Relaxed crystal structures

Rb2CaTa2O7 (I4/mmm), relaxed in r2SCAN+rVV10:
{"group": "I4/mmm", "cell": {"a": 3.968, "c": 22.282}, "sites": [["Rb", "4e", 0, 0, 0.1935], ["Ca", "2a", 0, 0, 0], ["Ta", "4e", 0, 0, 0.4082], ["O", "2b", 0, 0, 0.5], ["O", "4e", 0, 0, 0.3247], ["O", "8g", 0, 0.5, 0.0821]]}

Li2SrTa2O7 (I4/mmm), relaxed in r2SCAN+rVV10:
{"group": "I4/mmm", "cell": {"a": 3.944, "c": 17.962}, "sites": [["Li", "4d", 0, 0.5, 0.25], ["Sr", "2a", 0, 0, 0], ["Ta", "4e", 0, 0, 0.3837], ["O", "2b", 0, 0, 0.5], ["O", "4e", 0, 0, 0.2796], ["O", "8g", 0, 0.5, 0.1055]]}

SrIn2Ta2O7 (I4/mmm), relaxed in r2SCAN+rVV10:
{"group": "I4/mmm", "cell": {"a": 3.939, "c": 23.147}, "sites": [["In", "4e", 0, 0, 0.1969], ["Sr", "2a", 0, 0, 0], ["Ta", "4e", 0, 0, 0.4091], ["O", "2b", 0, 0, 0.5], ["O", "4e", 0, 0, 0.3284], ["O", "8g", 0, 0.5, 0.0818]]}

SrIn2Ta2O7 (C2/m), relaxed in r2SCAN+rVV10:
{"group": "I2/m", "cell": {"a": 3.993, "b": 3.961, "c": 21.939, "beta": 97.79}, "sites": [["In", "4i", 1.0198, 0, 0.2088], ["Sr", "2a", 0, 0, 0], ["Ta", "4i", 0.0527, 0, 0.5952], ["O", "2c", 0, 0, 0.5], ["O", "4i", 0.1673, 0, 0.6816], ["O", "4i", 0.5704, 0, 0.0862], ["O", "4i", 0.5644, 0, 0.5852]]}

Cs2SrTa2O7 (I4/mmm), relaxed in r2SCAN+rVV10:
{"group": "I4/mmm", "cell": {"a": 4.007, "c": 23.736}, "sites": [["Cs", "4e", 0, 0, 0.193], ["Sr", "2a", 0, 0, 0], ["Ta", "4e", 0, 0, 0.4125], ["O", "2b", 0, 0, 0.5], ["O", "4e", 0, 0, 0.3345], ["O", "8g", 0, 0.5, 0.0796]]}

SrAg2Ta2O7 (I4/mmm), relaxed in r2SCAN+rVV10:
{"group": "I4/mmm", "cell": {"a": 3.956, "c": 21.06}, "sites": [["Ag", "4d", 0, 0.5, 0.25], ["Sr", "2a", 0, 0, 0], ["Ta", "4e", 0, 0, 0.402], ["O", "2b", 0, 0, 0.5], ["O", "4e", 0, 0, 0.312], ["O", "8g", 0, 0.5, 0.0885]]}

Cs2CaTa2O7 (I4/mmm), relaxed in r2SCAN+rVV10:
{"group": "I4/mmm", "cell": {"a": 3.985, "c": 23.7}, "sites": [["Cs", "4e", 0, 0, 0.1928], ["Ca", "2a", 0, 0, 0], ["Ta", "4e", 0, 0, 0.4141], ["O", "2b", 0, 0, 0.5], ["O", "4e", 0, 0, 0.3356], ["O", "8g", 0, 0.5, 0.077]]}

Tl2SrTa2O7 (I4/mmm), relaxed in r2SCAN+rVV10:
{"group": "I4/mmm", "cell": {"a": 3.958, "c": 22.783}, "sites": [["Tl", "4e", 0, 0, 0.197], ["Sr", "2a", 0, 0, 0], ["Ta", "4e", 0, 0, 0.408], ["O", "2b", 0, 0, 0.5], ["O", "4e", 0, 0, 0.3262], ["O", "8g", 0, 0.5, 0.0829]]}

Tl2SrTa2O7 (C2/m), relaxed in r2SCAN+rVV10:
{"group": "I2/m", "cell": {"a": 3.965, "b": 3.96, "c": 22.712, "beta": 93.94}, "sites": [["Tl", "4i", 0.0188, 0, 0.1986], ["Sr", "2a", 0, 0, 0], ["Ta", "4i", 0.0282, 0, 0.5922], ["O", "2c", 0, 0, 0.5], ["O", "4i", 0.082, 0, 0.6746], ["O", "4i", 0.5352, 0, 0.0833], ["O", "4i", 0.5324, 0, 0.5831]]}

Na2CaTa2O7 (I4/mmm), relaxed in r2SCAN+rVV10:
{"group": "I4/mmm", "cell": {"a": 3.917, "c": 20.321}, "sites": [["Na", "4e", 0, 0, 0.1968], ["Ca", "2a", 0, 0, 0], ["Ta", "4e", 0, 0, 0.3979], ["O", "2b", 0, 0, 0.5], ["O", "4e", 0, 0, 0.3068], ["O", "8g", 0, 0.5, 0.0908]]}

Cs2SrTa2O7 (Cmmm), relaxed in r2SCAN+rVV10:
{"group": "Cmmm", "cell": {"a": 4.005, "b": 25.044, "c": 3.996}, "sites": [["Cs", "4i", 0, 0.1832, 0], ["Sr", "2a", 0, 0, 0], ["Ta", "4j", 0, 0.4169, 0.5], ["O", "2c", 0.5, 0, 0.5], ["O", "4j", 0, 0.343, 0.5], ["O", "4j", 0, 0.0756, 0.5], ["O", "4i", 0, 0.4245, 0]]}

Tl2CaTa2O7 (C2/m), relaxed in r2SCAN+rVV10:
{"group": "I2/m", "cell": {"a": 3.941, "b": 3.937, "c": 22.668, "beta": 93.9}, "sites": [["Tl", "4i", 0.0171, 0, 0.1987], ["Ca", "2a", 0, 0, 0], ["Ta", "4i", 0.0271, 0, 0.5905], ["O", "2c", 0, 0, 0.5], ["O", "4i", 0.0815, 0, 0.6734], ["O", "4i", 0.5341, 0, 0.0804], ["O", "4i", 0.5304, 0, 0.5801]]}
